Relaxed structures from a DFT study of the Ti vacancy on Si-terminated C49 TiSi2(021)

They can include metastable forms and reference structures, such as a clean host or a free molecule. Learned potentials proposed many of the starting structures, and made any amorphous part.

A slab (84 Si and 41 Ti atoms), relaxed in r2SCAN with the first 49 atoms held:
125
Lattice="12.3443 7.6398 0 -12.3443 7.6398 0 0 0 24" pbc="T T F"
Si -1.764 3.046 6.5
Si 1.763 3.046 6.5
Si -7.054 10.686 6.5
Si -3.527 10.686 6.5
Si 0 10.686 6.5
Si 3.527 10.686 6.5
Si 7.054 10.686 6.5
Si -10.581 7.56 6.866
Si -7.054 7.56 6.866
Si -3.527 7.56 6.866
Si 0 7.56 6.866
Si 3.527 7.56 6.866
Si 7.054 7.56 6.866
Si 10.581 7.56 6.866
Ti -7.054 4.976 7.518
Ti -3.527 4.976 7.518
Ti 0 4.976 7.518
Ti 3.527 4.976 7.518
Ti 7.054 4.976 7.518
Ti -1.764 12.616 7.518
Ti 1.763 12.616 7.518
Ti 0 1.678 7.794
Ti -8.817 9.318 7.794
Ti -5.29 9.318 7.794
Ti -1.764 9.318 7.794
Ti 1.764 9.318 7.794
Ti 5.29 9.318 7.794
Ti 8.817 9.318 7.794
Si -8.817 6.735 8.446
Si -5.29 6.735 8.446
Si -1.764 6.735 8.446
Si 1.764 6.735 8.446
Si 5.29 6.735 8.446
Si 8.817 6.735 8.446
Si 0 14.375 8.446
Si -5.29 3.609 8.812
Si -1.764 3.609 8.812
Si 1.763 3.609 8.812
Si 5.29 3.609 8.812
Si -3.527 11.248 8.812
Si 0 11.248 8.812
Si 3.527 11.248 8.812
Si -1.764 1.382 9.653
Si 1.764 1.382 9.653
Si -7.054 9.022 9.653
Si -3.527 9.022 9.653
Si 0 9.022 9.653
Si 3.527 9.022 9.653
Si 7.054 9.022 9.653
Si 3.519 5.88 10.028
Si 7.047 5.902 10.018
Si -1.746 13.538 10.011
Si 1.76 13.518 10.036
Si -7.053 5.893 10.055
Si -3.524 5.907 10.07
Si -0.005 5.901 10.052
Ti -5.311 10.966 10.583
Ti -1.756 10.964 10.617
Ti -3.523 3.303 10.654
Ti 0 3.316 10.664
Ti 3.545 3.286 10.672
Ti 1.747 10.938 10.668
Ti 5.292 10.955 10.661
Ti -0.003 0.019 10.979
Ti -8.816 7.658 10.991
Ti -5.261 7.679 11.005
Ti 1.757 7.678 10.99
Ti 5.291 7.659 10.98
Ti 8.82 7.673 10.952
Ti -1.778 7.685 11.051
Si 1.796 5.049 11.641
Si 5.291 5.045 11.621
Si -5.281 5.071 11.624
Si -1.778 5.073 11.63
Si -3.493 12.739 11.573
Si -0.021 12.677 11.645
Si 3.493 12.692 11.641
Si -1.764 1.982 11.996
Si 1.755 1.985 11.993
Si 3.533 9.636 11.993
Si 7.062 9.638 11.998
Si -6.919 9.601 12.053
Si -0.105 9.631 12.081
Si -3.565 9.784 12.066
Si 0.063 7.324 12.843
Si -10.592 7.394 12.812
Si -7.031 7.373 12.823
Si 3.551 7.412 12.817
Si 7.084 7.41 12.81
Si 10.556 7.376 12.799
Si -5.212 11.781 13.023
Si -3.618 7.719 13.214
Si -1.865 11.715 13.176
Si -3.532 4.205 13.283
Si 0.016 4.172 13.264
Si 3.577 4.161 13.258
Si 1.69 11.801 13.274
Si 5.267 11.812 13.27
Ti -0.019 1.578 13.837
Ti -8.837 9.212 13.816
Ti 1.825 9.195 13.839
Ti 5.305 9.214 13.834
Ti 8.836 9.224 13.831
Ti 8.802 5.93 14.044
Ti -1.72 6.008 14.032
Ti 5.33 6.025 14.048
Ti -0.024 13.659 14.044
Ti -5.32 5.948 14.066
Ti -8.827 6.003 14.077
Ti 1.827 5.968 14.086
Si -1.488 8.837 14.141
Ti -3.679 10.3 14.625
Si -6.393 9.918 14.661
Si -5.304 3.461 14.795
Si -1.764 3.495 14.79
Si 1.812 3.458 14.78
Si 3.469 11.12 14.781
Si -10.617 7.63 15.107
Si 3.564 7.638 15.118
Si 10.535 7.598 15.103
Si 7.1 7.689 15.115
Si -7.093 7.609 15.205
Si 0.131 7.589 15.26
Si 6.879 4.434 15.368
Si -4.711 8.151 15.364

A slab (144 Si and 72 Ti atoms), relaxed in r2SCAN with the first 84 atoms held:
216
Lattice="10.5808 15.2797 0 -10.5808 15.2797 0 0 0 24" pbc="T T F"
Si -1.763 3.046 6.5
Si 1.763 3.046 6.5
Si -7.054 10.686 6.5
Si -3.527 10.686 6.5
Si 0 10.686 6.5
Si 3.527 10.686 6.5
Si 7.054 10.686 6.5
Si -5.29 18.326 6.5
Si -1.764 18.326 6.5
Si 1.763 18.326 6.5
Si 5.29 18.326 6.5
Si 0 25.966 6.5
Si -3.527 7.56 6.866
Si 0 7.56 6.866
Si 3.527 7.56 6.866
Si -8.817 15.2 6.866
Si -5.29 15.2 6.866
Si -1.763 15.2 6.866
Si 1.763 15.2 6.866
Si 5.29 15.2 6.866
Si 8.817 15.2 6.866
Si -3.527 22.839 6.866
Si 0 22.839 6.866
Si 3.527 22.839 6.866
Ti 0 4.976 7.518
Ti -5.29 12.616 7.518
Ti -1.764 12.616 7.518
Ti 1.763 12.616 7.518
Ti 5.29 12.616 7.518
Ti -7.054 20.256 7.518
Ti -3.527 20.256 7.518
Ti 0 20.256 7.518
Ti 3.527 20.256 7.518
Ti 7.054 20.256 7.518
Ti -1.764 27.896 7.518
Ti 1.763 27.896 7.518
Ti 0 1.678 7.794
Ti -5.29 9.318 7.794
Ti -1.763 9.318 7.794
Ti 1.764 9.318 7.794
Ti 5.29 9.318 7.794
Ti -7.054 16.958 7.794
Ti -3.527 16.958 7.794
Ti 0 16.958 7.794
Ti 3.527 16.958 7.794
Ti 7.054 16.958 7.794
Ti -1.764 24.598 7.794
Ti 1.764 24.598 7.794
Si -1.764 6.735 8.446
Si 1.763 6.735 8.446
Si -7.054 14.375 8.446
Si -3.527 14.375 8.446
Si 0 14.375 8.446
Si 3.527 14.375 8.446
Si 7.054 14.375 8.446
Si -5.29 22.015 8.446
Si -1.764 22.015 8.446
Si 1.763 22.015 8.446
Si 5.29 22.015 8.446
Si 0 29.654 8.446
Si -1.764 3.609 8.812
Si 1.764 3.609 8.812
Si -7.054 11.248 8.812
Si -3.527 11.248 8.812
Si 0 11.248 8.812
Si 3.527 11.248 8.812
Si 7.054 11.248 8.812
Si -5.29 18.888 8.812
Si -1.763 18.888 8.812
Si 1.763 18.888 8.812
Si 5.29 18.888 8.812
Si 0 26.528 8.812
Si -3.527 9.022 9.653
Si 0 9.022 9.653
Si 3.527 9.022 9.653
Si -8.817 16.662 9.653
Si -5.29 16.662 9.653
Si -1.764 16.662 9.653
Si 1.763 16.662 9.653
Si 5.29 16.662 9.653
Si 8.817 16.662 9.653
Si -3.527 24.302 9.653
Si 0 24.302 9.653
Si 3.527 24.302 9.653
Si -3.527 5.889 10.037
Si 0 5.889 10.037
Si 3.527 5.889 10.037
Si -8.817 13.529 10.037
Si -5.29 13.529 10.037
Si -1.764 13.529 10.037
Si 1.763 13.529 10.037
Si 5.29 13.529 10.037
Si 8.817 13.529 10.037
Si -3.527 21.169 10.037
Si 0 21.169 10.037
Si 3.527 21.169 10.037
Ti 0 3.319 10.665
Ti -5.29 10.959 10.665
Ti -1.763 10.959 10.665
Ti 1.763 10.959 10.665
Ti 5.29 10.959 10.665
Ti -7.054 18.599 10.665
Ti -3.527 18.599 10.665
Ti 0 18.599 10.665
Ti 3.527 18.599 10.665
Ti 7.054 18.599 10.665
Ti -1.764 26.238 10.665
Ti 1.764 26.238 10.665
Ti 0 0.025 10.981
Ti -5.29 7.665 10.981
Ti -1.763 7.665 10.981
Ti 1.763 7.665 10.981
Ti 5.29 7.665 10.981
Ti -7.054 15.305 10.981
Ti -3.527 15.305 10.981
Ti 0 15.305 10.981
Ti 3.527 15.305 10.981
Ti 7.054 15.305 10.981
Ti -1.763 22.945 10.981
Ti 1.763 22.945 10.981
Si -1.763 5.081 11.627
Si 1.764 5.081 11.627
Si -7.054 12.721 11.627
Si -3.527 12.721 11.627
Si 0 12.721 11.627
Si 3.527 12.721 11.627
Si 7.054 12.721 11.627
Si -5.29 20.361 11.627
Si -1.764 20.361 11.627
Si 1.764 20.361 11.627
Si 5.29 20.361 11.627
Si 0 28.001 11.627
Si -3.527 9.645 12.001
Si 0 9.645 12.001
Si 3.527 9.645 12.001
Si -8.817 17.285 12.001
Si -5.29 17.285 12.001
Si -1.763 17.285 12.001
Si 1.764 17.285 12.001
Si 5.29 17.285 12.001
Si 8.817 17.285 12.001
Si -3.527 24.925 12.001
Si 0 24.925 12.001
Si 3.527 24.925 12.001
Si -3.527 7.426 12.825
Si 0 7.426 12.825
Si 3.527 7.426 12.825
Si -8.817 15.066 12.825
Si -5.29 15.066 12.825
Si -1.763 15.066 12.825
Si 1.764 15.066 12.825
Si 5.29 15.066 12.825
Si 8.817 15.066 12.825
Si -3.527 22.706 12.825
Si 0 22.706 12.825
Si 3.527 22.706 12.825
Si 0 4.195 13.284
Si -5.29 11.835 13.284
Si -1.763 11.835 13.284
Si 1.763 11.835 13.284
Si 5.29 11.835 13.284
Si -7.054 19.475 13.284
Si -3.527 19.475 13.284
Si 0 19.475 13.284
Si 3.527 19.475 13.284
Si 7.054 19.475 13.284
Si -1.764 27.115 13.284
Si 1.764 27.115 13.284
Ti 0 1.595 13.832
Ti -5.29 9.234 13.832
Ti -1.763 9.234 13.832
Ti 1.763 9.234 13.832
Ti 5.29 9.234 13.832
Ti -7.054 16.874 13.832
Ti -3.527 16.874 13.832
Ti 0 16.874 13.832
Ti 3.527 16.874 13.832
Ti 7.054 16.874 13.832
Ti -1.763 24.514 13.832
Ti 1.764 24.514 13.832
Ti -1.763 6.015 14.098
Ti 1.764 6.015 14.098
Ti -7.054 13.655 14.098
Ti -3.527 13.655 14.098
Ti 0 13.655 14.098
Ti 3.527 13.655 14.098
Ti 7.054 13.655 14.098
Ti -5.29 21.295 14.098
Ti -1.763 21.295 14.098
Ti 1.763 21.295 14.098
Ti 5.29 21.295 14.098
Ti 0 28.935 14.098
Si -1.763 3.486 14.811
Si 1.763 3.486 14.811
Si -7.054 11.126 14.811
Si -3.527 11.126 14.811
Si 0 11.126 14.811
Si 3.527 11.126 14.811
Si 7.054 11.126 14.811
Si -5.29 18.766 14.811
Si -1.763 18.766 14.811
Si 1.764 18.766 14.811
Si 5.29 18.766 14.811
Si 0 26.406 14.811
Si -3.527 7.667 15.123
Si 0 7.667 15.123
Si 3.527 7.666 15.123
Si -8.817 15.306 15.123
Si -5.29 15.306 15.123
Si -1.763 15.306 15.123
Si 1.764 15.306 15.123
Si 5.29 15.306 15.123
Si 8.817 15.306 15.123
Si -3.527 22.946 15.123
Si 0 22.946 15.123
Si 3.527 22.946 15.123

A slab (144 Si and 71 Ti atoms), relaxed in r2SCAN with the first 84 atoms held:
215
Lattice="10.5808 15.2797 0 -10.5808 15.2797 0 0 0 24" pbc="T T F"
Si -1.763 3.046 6.5
Si 1.763 3.046 6.5
Si -7.054 10.686 6.5
Si -3.527 10.686 6.5
Si 0 10.686 6.5
Si 3.527 10.686 6.5
Si 7.054 10.686 6.5
Si -5.29 18.326 6.5
Si -1.764 18.326 6.5
Si 1.763 18.326 6.5
Si 5.29 18.326 6.5
Si 0 25.966 6.5
Si -3.527 7.56 6.866
Si 0 7.56 6.866
Si 3.527 7.56 6.866
Si -8.817 15.2 6.866
Si -5.29 15.2 6.866
Si -1.763 15.2 6.866
Si 1.763 15.2 6.866
Si 5.29 15.2 6.866
Si 8.817 15.2 6.866
Si -3.527 22.839 6.866
Si 0 22.839 6.866
Si 3.527 22.839 6.866
Ti 0 4.976 7.518
Ti -5.29 12.616 7.518
Ti -1.764 12.616 7.518
Ti 1.763 12.616 7.518
Ti 5.29 12.616 7.518
Ti -7.054 20.256 7.518
Ti -3.527 20.256 7.518
Ti 0 20.256 7.518
Ti 3.527 20.256 7.518
Ti 7.054 20.256 7.518
Ti -1.764 27.896 7.518
Ti 1.763 27.896 7.518
Ti 0 1.678 7.794
Ti -5.29 9.318 7.794
Ti -1.763 9.318 7.794
Ti 1.764 9.318 7.794
Ti 5.29 9.318 7.794
Ti -7.054 16.958 7.794
Ti -3.527 16.958 7.794
Ti 0 16.958 7.794
Ti 3.527 16.958 7.794
Ti 7.054 16.958 7.794
Ti -1.764 24.598 7.794
Ti 1.764 24.598 7.794
Si -1.764 6.735 8.446
Si 1.763 6.735 8.446
Si -7.054 14.375 8.446
Si -3.527 14.375 8.446
Si 0 14.375 8.446
Si 3.527 14.375 8.446
Si 7.054 14.375 8.446
Si -5.29 22.015 8.446
Si -1.764 22.015 8.446
Si 1.763 22.015 8.446
Si 5.29 22.015 8.446
Si 0 29.654 8.446
Si -1.764 3.609 8.812
Si 1.764 3.609 8.812
Si -7.054 11.248 8.812
Si -3.527 11.248 8.812
Si 0 11.248 8.812
Si 3.527 11.248 8.812
Si 7.054 11.248 8.812
Si -5.29 18.888 8.812
Si -1.763 18.888 8.812
Si 1.763 18.888 8.812
Si 5.29 18.888 8.812
Si 0 26.528 8.812
Si -3.527 9.022 9.653
Si 0 9.022 9.653
Si 3.527 9.022 9.653
Si -8.817 16.662 9.653
Si -5.29 16.662 9.653
Si -1.764 16.662 9.653
Si 1.763 16.662 9.653
Si 5.29 16.662 9.653
Si 8.817 16.662 9.653
Si -3.527 24.302 9.653
Si 0 24.302 9.653
Si 3.527 24.302 9.653
Si -3.526 5.889 10.037
Si -0.015 5.898 10.028
Si 3.526 5.902 10.015
Si -8.819 13.531 10.037
Si -5.29 13.534 10.04
Si -1.764 13.533 10.039
Si 1.764 13.528 10.036
Si 5.29 13.517 10.038
Si 8.813 13.523 10.039
Si -3.519 21.185 10.038
Si 0.002 21.176 10.034
Si 3.529 21.169 10.035
Ti -0.006 3.318 10.674
Ti 5.286 10.934 10.682
Ti -5.288 10.964 10.665
Ti -1.764 10.963 10.667
Ti 1.763 10.956 10.666
Ti -7.048 18.611 10.667
Ti -3.538 18.622 10.691
Ti 0.004 18.598 10.661
Ti 3.528 18.599 10.665
Ti 7.054 18.598 10.668
Ti -1.767 26.229 10.668
Ti 1.77 26.242 10.662
Ti -0.003 0.024 10.988
Ti -5.288 7.667 10.983
Ti -1.763 7.67 10.982
Ti 1.774 7.671 10.993
Ti 5.309 7.673 10.979
Ti -7.056 15.305 10.989
Ti -3.527 15.312 10.991
Ti -0.002 15.31 10.983
Ti 3.528 15.3 10.982
Ti 7.052 15.298 10.983
Ti 1.768 22.949 10.979
Ti -1.78 22.95 11.005
Si -1.767 5.083 11.632
Si 1.731 5.1 11.582
Si -7.053 12.723 11.628
Si -3.526 12.725 11.63
Si 0 12.725 11.626
Si 3.527 12.709 11.626
Si 7.049 12.703 11.628
Si -5.29 20.436 11.648
Si -1.746 20.372 11.616
Si 1.77 20.364 11.622
Si 5.292 20.362 11.627
Si -0.002 27.996 11.625
Si -3.528 9.649 12.001
Si 3.508 9.571 12.004
Si 0.001 9.656 12.007
Si -5.287 17.244 11.976
Si -8.832 17.258 11.988
Si -1.766 17.297 12.006
Si 1.766 17.283 11.999
Si 5.29 17.281 12.002
Si 8.809 17.27 12.003
Si -3.524 24.832 11.998
Si 0.019 24.937 11.989
Si 3.533 24.927 12
Si -3.527 7.432 12.828
Si -0.006 7.441 12.825
Si -8.827 15.051 12.828
Si -5.287 15.055 12.836
Si -1.761 15.078 12.832
Si 1.764 15.065 12.824
Si 5.291 15.063 12.826
Si 8.805 15.054 12.831
Si 0.012 22.726 12.812
Si 3.529 22.709 12.825
Si 3.662 7.314 12.862
Si -3.602 22.678 13.05
Si -7.102 19.467 13.128
Si -0.004 4.197 13.318
Si -5.288 11.841 13.282
Si -1.764 11.842 13.282
Si 1.752 11.827 13.274
Si 5.283 11.833 13.272
Si 0.017 19.472 13.278
Si 3.528 19.48 13.279
Si 7.053 19.475 13.288
Si -3.535 19.606 13.275
Si -1.768 27.11 13.267
Si 1.771 27.116 13.283
Ti -5.289 9.241 13.839
Ti -1.767 9.243 13.841
Ti 5.261 9.26 13.829
Ti -7.069 16.892 13.812
Ti 0.006 16.877 13.831
Ti 3.524 16.879 13.837
Ti 7.049 16.876 13.842
Ti -1.741 24.544 13.794
Ti 1.77 24.519 13.832
Ti -0.02 1.588 13.857
Ti 1.764 9.212 13.861
Ti -3.533 16.93 13.862
Ti 1.729 6.035 14.011
Ti -1.679 21.29 14.044
Ti -1.765 6.021 14.098
Ti 7.048 13.641 14.095
Ti -7.056 13.665 14.099
Ti -3.525 13.672 14.102
Ti -0.003 13.659 14.097
Ti 3.523 13.652 14.092
Ti 1.758 21.309 14.09
Ti 5.29 21.299 14.096
Ti -0.008 28.927 14.098
Si -5.371 18.772 14.696
Si -1.771 3.49 14.818
Si 1.839 3.452 14.775
Si -7.047 11.133 14.813
Si -3.525 11.138 14.814
Si -0.002 11.127 14.811
Si 3.514 11.129 14.791
Si 7.056 11.068 14.767
Si -1.782 18.8 14.775
Si 1.777 18.781 14.815
Si 5.285 18.773 14.81
Si -0.009 26.39 14.784
Si -3.53 7.672 15.125
Si -0.01 7.668 15.13
Si -8.827 15.302 15.126
Si -5.3 15.325 15.134
Si -1.77 15.331 15.128
Si 1.764 15.307 15.12
Si 5.292 15.303 15.124
Si 8.805 15.295 15.128
Si -0.047 22.971 15.116
Si 3.526 22.952 15.122
Si 3.643 7.629 15.179
Si -6.851 20.481 15.34

A slab (144 Si and 71 Ti atoms), relaxed in r2SCAN with the first 84 atoms held:
215
Lattice="10.5808 15.2797 0 -10.5808 15.2797 0 0 0 24" pbc="T T F"
Si -1.763 3.046 6.5
Si 1.763 3.046 6.5
Si -7.054 10.686 6.5
Si -3.527 10.686 6.5
Si 0 10.686 6.5
Si 3.527 10.686 6.5
Si 7.054 10.686 6.5
Si -5.29 18.326 6.5
Si -1.764 18.326 6.5
Si 1.763 18.326 6.5
Si 5.29 18.326 6.5
Si 0 25.966 6.5
Si -3.527 7.56 6.866
Si 0 7.56 6.866
Si 3.527 7.56 6.866
Si -8.817 15.2 6.866
Si -5.29 15.2 6.866
Si -1.763 15.2 6.866
Si 1.763 15.2 6.866
Si 5.29 15.2 6.866
Si 8.817 15.2 6.866
Si -3.527 22.839 6.866
Si 0 22.839 6.866
Si 3.527 22.839 6.866
Ti 0 4.976 7.518
Ti -5.29 12.616 7.518
Ti -1.764 12.616 7.518
Ti 1.763 12.616 7.518
Ti 5.29 12.616 7.518
Ti -7.054 20.256 7.518
Ti -3.527 20.256 7.518
Ti 0 20.256 7.518
Ti 3.527 20.256 7.518
Ti 7.054 20.256 7.518
Ti -1.764 27.896 7.518
Ti 1.763 27.896 7.518
Ti 0 1.678 7.794
Ti -5.29 9.318 7.794
Ti -1.763 9.318 7.794
Ti 1.764 9.318 7.794
Ti 5.29 9.318 7.794
Ti -7.054 16.958 7.794
Ti -3.527 16.958 7.794
Ti 0 16.958 7.794
Ti 3.527 16.958 7.794
Ti 7.054 16.958 7.794
Ti -1.764 24.598 7.794
Ti 1.764 24.598 7.794
Si -1.764 6.735 8.446
Si 1.763 6.735 8.446
Si -7.054 14.375 8.446
Si -3.527 14.375 8.446
Si 0 14.375 8.446
Si 3.527 14.375 8.446
Si 7.054 14.375 8.446
Si -5.29 22.015 8.446
Si -1.764 22.015 8.446
Si 1.763 22.015 8.446
Si 5.29 22.015 8.446
Si 0 29.654 8.446
Si -1.764 3.609 8.812
Si 1.764 3.609 8.812
Si -7.054 11.248 8.812
Si -3.527 11.248 8.812
Si 0 11.248 8.812
Si 3.527 11.248 8.812
Si 7.054 11.248 8.812
Si -5.29 18.888 8.812
Si -1.763 18.888 8.812
Si 1.763 18.888 8.812
Si 5.29 18.888 8.812
Si 0 26.528 8.812
Si -3.527 9.022 9.653
Si 0 9.022 9.653
Si 3.527 9.022 9.653
Si -8.817 16.662 9.653
Si -5.29 16.662 9.653
Si -1.764 16.662 9.653
Si 1.763 16.662 9.653
Si 5.29 16.662 9.653
Si 8.817 16.662 9.653
Si -3.527 24.302 9.653
Si 0 24.302 9.653
Si 3.527 24.302 9.653
Si -3.528 5.893 10.035
Si -0.004 5.899 10.038
Si -8.815 13.534 10.032
Si -5.29 13.53 10.035
Si -1.765 13.532 10.037
Si 1.761 13.533 10.035
Si 5.285 13.534 10.035
Si 8.816 13.537 10.032
Si -3.509 21.184 10.039
Si 0.003 21.176 10.031
Si 3.527 21.173 10.033
Si 3.51 5.915 10.057
Ti -0.009 3.322 10.664
Ti -5.289 10.963 10.667
Ti -1.768 10.962 10.663
Ti 1.759 10.961 10.665
Ti 5.279 10.96 10.672
Ti -7.058 18.601 10.693
Ti -3.518 18.581 10.669
Ti 0.001 18.6 10.662
Ti 3.525 18.605 10.665
Ti 7.048 18.605 10.663
Ti 1.772 26.247 10.659
Ti -1.748 26.255 10.658
Ti -0.009 0.026 10.974
Ti -5.29 7.669 10.984
Ti -1.76 7.666 10.988
Ti 1.789 7.671 11.017
Ti -7.057 15.299 10.977
Ti -3.526 15.302 10.984
Ti -0.001 15.307 10.984
Ti 3.524 15.309 10.982
Ti 7.045 15.309 10.979
Ti 1.765 22.949 10.981
Ti -1.769 22.959 10.992
Ti -5.268 22.932 11.096
Si -5.283 20.297 11.497
Si -1.769 5.086 11.629
Si 1.74 5.098 11.639
Si -7.052 12.723 11.627
Si -3.528 12.722 11.63
Si -0.002 12.724 11.626
Si 3.518 12.725 11.624
Si 7.053 12.731 11.617
Si -1.755 20.367 11.615
Si 1.767 20.368 11.624
Si 5.288 20.369 11.625
Si 0.004 28.011 11.619
Si -3.527 9.647 12.003
Si -0.016 9.644 11.991
Si 3.502 9.596 11.988
Si -5.291 17.216 11.978
Si -8.852 17.257 11.989
Si -1.754 17.266 11.996
Si 1.763 17.291 12
Si 5.284 17.297 12.001
Si 8.799 17.289 11.993
Si 0.033 24.939 11.98
Si 3.531 24.929 12.001
Si -3.502 25.008 11.992
Si -3.524 7.43 12.828
Si 0.01 7.429 12.833
Si -8.834 15.037 12.809
Si -5.29 15.019 12.823
Si -1.761 15.058 12.828
Si 1.762 15.077 12.826
Si 5.281 15.085 12.827
Si 8.798 15.069 12.816
Si 0.009 22.725 12.817
Si 3.525 22.712 12.826
Si -3.363 22.973 13.073
Si 3.504 7.531 13.163
Si -0.043 4.17 13.287
Si -5.29 11.835 13.292
Si -1.771 11.838 13.282
Si 1.756 11.859 13.276
Si 5.286 11.892 13.261
Si -7.211 19.331 13.254
Si -3.453 19.399 13.259
Si 0.016 19.476 13.274
Si 3.527 19.492 13.28
Si 7.041 19.49 13.277
Si 1.772 27.124 13.278
Si -1.752 27.167 13.266
Si -4.893 21.375 13.556
Ti -0.042 1.566 13.816
Ti -5.288 9.239 13.837
Ti -1.76 9.24 13.838
Ti 1.72 9.295 13.829
Ti 5.288 9.382 13.772
Ti -7.095 16.804 13.784
Ti -3.535 16.885 13.831
Ti 0 16.883 13.839
Ti 3.518 16.897 13.842
Ti 7.045 16.892 13.838
Ti 1.766 24.524 13.837
Ti -1.671 24.626 13.83
Ti -1.715 21.273 14.037
Ti 1.707 5.922 14.125
Ti -1.763 6.026 14.101
Ti -7.063 13.655 14.104
Ti -3.523 13.665 14.108
Ti -0.004 13.67 14.097
Ti 3.519 13.68 14.091
Ti 7.045 13.68 14.085
Ti 1.754 21.314 14.091
Ti 5.287 21.309 14.099
Ti -0.009 28.953 14.093
Si 1.66 3.356 14.817
Si -1.808 3.498 14.819
Si -7.06 11.133 14.817
Si -3.526 11.131 14.817
Si -0.004 11.139 14.798
Si 3.535 11.122 14.766
Si 7.06 11.14 14.766
Si -5.447 18.569 14.79
Si -1.719 18.775 14.835
Si 1.78 18.794 14.816
Si 5.285 18.785 14.809
Si 0.007 26.451 14.804
Si -3.523 7.676 15.125
Si 0.055 7.661 15.133
Si -8.843 15.304 15.108
Si -5.305 15.319 15.122
Si -1.769 15.325 15.125
Si 1.76 15.322 15.123
Si 5.283 15.327 15.124
Si 8.795 15.313 15.115
Si -6.499 20.726 15.118
Si -0.058 22.954 15.121
Si 3.52 22.958 15.121
